Relaxed surfaces of Ta3Se4 (R-3)

Miller indices refer to the conventional cell with roughly a = 9.8 Å, c = 11.7 Å. A slab's termination, or an adsorbate's site, needn't be the most stable one. Unless it was free, the lattice is the bulk crystal's, which may come from another functional.

A (10-11) slab (16 Se and 12 Ta atoms), relaxed in r2SCAN+rVV10:
28
Lattice="6.8396 0 0 -0.1507 6.838 0 0 0 26.7734" pbc="T T F"
Se 5.109 2.165 7.593
Se 1.53 1.084 8.242
Se 4.308 5.5 8.342
Ta 2.932 3.277 8.536
Se 0.874 4.723 9.191
Ta 3.769 0.879 9.447
Ta 5.515 3.524 9.744
Ta 1.231 2.423 10.437
Ta 3.051 5.135 10.627
Se 5.842 1.318 11.066
Se 2.465 0.489 11.715
Ta 3.752 2.741 11.763
Se 5.215 4.927 11.927
Se 1.53 3.966 12.504
Se 4.557 2.256 14.27
Se 0.872 1.295 14.847
Ta 2.335 3.48 15.01
Se 3.622 5.732 15.058
Se 0.244 4.904 15.708
Ta 3.035 1.087 16.146
Ta 4.855 3.799 16.336
Ta 0.571 2.698 17.03
Ta 2.317 5.343 17.326
Se 5.213 1.499 17.582
Ta 3.154 2.945 18.238
Se 1.778 0.722 18.431
Se 4.556 5.138 18.531
Se 0.978 4.057 19.181
